Relaxed point defects in Cs2Ag2SnTe4 (C222)

Each is one defect in a periodic cell, named by the atoms that it adds and removes. Nearby atoms may have rearranged, and its site needn't be the most stable one. Unless it was free, the lattice is the bulk crystal's, which may come from another functional.

Sn in place of one Ag atom (Ag11Cs12Sn7Te24, charge +1), loosely relaxed in r2SCAN+rVV10:
54
Lattice="0 0 -13.4386 10.2022 -7.3576 -6.7193 -10.2022 -7.3576 -6.7193" pbc="T T T"
Te 1.765 -13.197 -21.841
Cs -1.635 -11.079 -21.835
Ag -3.404 -7.364 -20.159
Sn -6.623 -7.38 -20.11
Ag 3.405 -7.357 -20.148
Sn 6.613 -7.343 -20.118
Te -1.628 -8.964 -18.598
Te 1.613 -5.772 -18.58
Te -5.104 -5.685 -18.56
Te -1.75 -13.208 -18.504
Cs 1.641 -11.087 -18.481
Te 5.106 -9.028 -18.547
Ag 6.746 -7.372 -16.912
Ag -6.738 -7.32 -16.907
Ag -0.011 -7.378 -16.846
Cs -1.796 -10.831 -15.19
Cs 1.769 -3.891 -15.172
Cs 5.162 -10.966 -15.13
Te -5.238 -8.903 -15.066
Te 1.636 -8.909 -15.072
Te -1.645 -5.835 -15.061
Te 5.238 -5.787 -15.071
Cs -5.161 -3.772 -15.126
Te 1.874 -13.08 -14.941
Sn 6.856 -7.36 -13.47
Ag 3.437 -7.345 -13.472
Sn -6.855 -7.363 -13.432
Ag -3.442 -7.385 -13.436
Sn -0.004 -7.374 -13.44
Sn -0.004 -0.031 -13.353
Te -1.922 -12.96 -11.908
Te 1.955 -1.77 -11.871
Te -1.639 -8.921 -11.818
Te 5.223 -8.898 -11.848
Te -5.228 -5.805 -11.823
Te 1.634 -5.833 -11.818
Cs -5.191 -10.914 -11.739
Cs 1.807 -10.817 -11.702
Cs -1.777 -3.879 -11.724
Cs 5.199 -3.799 -11.747
Ag -6.721 -7.383 -9.989
Ag -0.004 -7.372 -10.042
Ag 6.685 -7.281 -10.023
Cs 1.639 -3.639 -8.375
Te -1.758 -1.523 -8.435
Te -5.132 -9.018 -8.304
Te 1.634 -8.944 -8.295
Te -1.63 -5.771 -8.299
Te 5.122 -5.681 -8.287
Sn -0.005 -7.363 -6.723
Ag 0.003 -0.02 -6.744
Cs -1.642 -3.614 -5.056
Te 1.748 -1.513 -5.027
Te -1.921 -1.612 -1.562

Sn in place of one Ag atom (Ag11Cs12Sn7Te24, charge +2, atomic moments summing to 0.6 μB), loosely relaxed in r2SCAN+rVV10:
54
Lattice="0 0 -13.4386 10.2022 -7.3576 -6.7193 -10.2022 -7.3576 -6.7193" pbc="T T T"
Te -1.844 -13.094 -25.304
Te 1.702 -13.152 -21.878
Cs -1.658 -10.99 -21.809
Te -5.15 -9.063 -21.679
Sn -0.008 -7.359 -20.153
Sn -6.586 -7.381 -20.069
Sn 6.572 -7.351 -20.115
Te 5.137 -9.112 -18.591
Te -1.691 -8.881 -18.577
Te 1.667 -5.828 -18.579
Te -1.691 -13.15 -18.5
Cs 1.628 -10.997 -18.498
Ag -6.852 -7.242 -17.011
Ag 6.794 -7.519 -16.906
Ag 0.002 -7.374 -16.836
Cs -1.786 -10.769 -15.192
Te -5.297 -8.82 -15.193
Cs 1.821 -3.957 -15.197
Cs 5.107 -10.875 -15.11
Te 5.298 -5.887 -15.104
Te -1.637 -5.81 -15.057
Cs -5.146 -3.834 -15.104
Te 1.853 -13.203 -14.965
Te 1.653 -8.89 -15.045
Sn -6.943 -7.367 -13.49
Ag -3.49 -7.358 -13.498
Ag 3.488 -7.369 -13.422
Sn 6.944 -7.372 -13.435
Sn 0.002 -7.349 -13.445
Sn -0.003 -0.006 -13.381
Te 1.781 -1.704 -11.9
Cs -5.103 -10.821 -11.775
Te -1.671 -8.858 -11.839
Te -5.315 -5.889 -11.801
Te 1.656 -5.85 -11.811
Cs 5.148 -3.867 -11.768
Cs 1.767 -10.747 -11.698
Te 5.307 -8.836 -11.736
Cs -1.809 -3.967 -11.696
Ag -6.769 -7.55 -10.012
Ag -0.019 -7.359 -10.025
Ag 6.819 -7.19 -9.956
Cs 1.65 -3.728 -8.382
Te -1.724 -1.601 -8.391
Te 1.651 -8.907 -8.296
Te -1.651 -5.783 -8.284
Te 5.172 -5.603 -8.25
Ag 3.471 -7.36 -6.731
Ag -3.476 -7.283 -6.702
Ag 0.011 -0.016 -6.749
Te -5.17 -5.554 -5.15
Te 1.731 -1.604 -5.095
Cs -1.615 -3.696 -5.039
Te -1.823 -1.566 -1.506
